Relaxed surfaces of LaCaNi4 (P63mc)

Miller indices refer to the conventional cell with roughly a = 5.1 Å, c = 8.4 Å. A slab's termination, or an adsorbate's site, needn't be the most stable one. Unless it was free, the lattice is the bulk crystal's, which may come from another functional.

A (10-10) slab with CO added as an adsorbate (1 C, 4 Ca, 4 La, 16 Ni and 1 O atoms), relaxed in RPBE with the first 12 atoms held:
26
Lattice="5.2149 0 0 0 8.5896 0 0 0 23.1671" pbc="T T F"
Ca 0 8.297 6.231
La 0 4.604 6.457
Ni 2.607 6.37 6.747
Ni 1.336 2.145 7.553
Ni 3.879 2.145 7.553
Ni 2.607 8.538 7.919
Ni 2.607 4.28 8.026
Ni 1.264 6.4 8.741
Ni 3.951 6.4 8.741
La 0 0.539 9.497
Ni 2.607 2.187 9.684
Ca 0 3.759 9.652
Ni 5.206 6.523 10.964
Ca 2.611 8.03 10.998
La 2.613 4.769 11.27
Ni 1.321 2.102 11.913
Ni 3.878 2.097 11.9
Ni 5.202 8.576 12.584
Ni 5.2 4.117 12.864
Ni 1.261 6.461 13.162
Ni 3.992 6.415 13.259
Ni 5.195 1.957 13.934
La 2.611 0.402 14.188
C 0.055 5.399 14.262
Ca 2.461 4.258 14.782
O 0.319 5.2 15.497

A (10-10) slab with CO added as an adsorbate (1 C, 4 Ca, 4 La, 16 Ni and 1 O atoms), relaxed in RPBE with the first 12 atoms held:
26
Lattice="5.2149 0 0 0 8.5896 0 0 0 23.1671" pbc="T T F"
Ca 0 8.297 6.231
La 0 4.604 6.457
Ni 2.607 6.37 6.747
Ni 1.336 2.145 7.553
Ni 3.879 2.145 7.553
Ni 2.607 8.538 7.919
Ni 2.607 4.28 8.026
Ni 1.264 6.4 8.741
Ni 3.951 6.4 8.741
La 0 0.539 9.497
Ni 2.607 2.187 9.684
Ca 0 3.759 9.652
Ni 0 6.525 10.965
Ca 2.607 8.023 10.997
La 2.607 4.76 11.292
Ni 1.327 2.095 11.897
Ni 3.888 2.095 11.897
Ni 0 8.576 12.588
Ni 0 4.119 12.856
Ni 1.24 6.435 13.216
Ni 3.975 6.435 13.216
Ni 0 1.961 13.928
La 2.607 0.431 14.179
C 0 5.391 14.266
Ca 2.607 4.332 14.838
O 0 5.158 15.518

A (10-10) slab with CO added as an adsorbate (1 C, 4 Ca, 4 La, 16 Ni and 1 O atoms), relaxed in RPBE with the first 12 atoms held:
26
Lattice="5.2149 0 0 0 8.5896 0 0 0 23.1671" pbc="T T F"
Ca 0 8.297 6.231
La 0 4.604 6.457
Ni 2.607 6.37 6.747
Ni 1.336 2.145 7.553
Ni 3.879 2.145 7.553
Ni 2.607 8.538 7.919
Ni 2.607 4.28 8.026
Ni 1.264 6.4 8.741
Ni 3.951 6.4 8.741
La 0 0.539 9.497
Ni 2.607 2.187 9.684
Ca 0 3.759 9.652
Ca 2.615 7.841 11.033
Ni 0.021 6.484 11.152
Ni 1.349 1.892 11.701
Ni 3.795 1.853 11.721
La 2.625 4.566 11.964
Ni 5.211 0.111 12.68
Ni 4 6.71 13.361
Ni 1.322 6.768 13.382
Ni 5.186 2.46 13.563
Ni 0.18 4.798 14.033
La 2.546 0.947 14.229
C 0.881 3.334 14.871
Ca 2.802 5.148 15.492
O 1.753 3.05 15.79

A (10-10) slab (4 Ca, 4 La and 16 Ni atoms), relaxed in RPBE with the first 12 atoms held:
24
Lattice="5.2149 0 0 0 8.5896 0 0 0 23.1671" pbc="T T F"
Ca 0 8.297 6.231
La 0 4.604 6.457
Ni 2.607 6.37 6.747
Ni 1.336 2.145 7.553
Ni 3.879 2.145 7.553
Ni 2.607 8.538 7.919
Ni 2.607 4.28 8.026
Ni 1.264 6.4 8.741
Ni 3.951 6.4 8.741
La 0 0.539 9.497
Ni 2.607 2.187 9.684
Ca 0 3.759 9.652
Ni 0.001 6.472 10.988
Ca 2.605 8.05 11.013
La 2.606 4.83 11.168
Ni 1.343 2.106 11.926
Ni 3.871 2.106 11.926
Ni 0 8.578 12.635
Ni 0 4.248 12.744
Ni 1.269 6.443 13.12
Ni 3.946 6.442 13.12
Ni -0.001 2.081 13.916
La 2.607 0.318 14.202
Ca 2.606 4.002 14.436
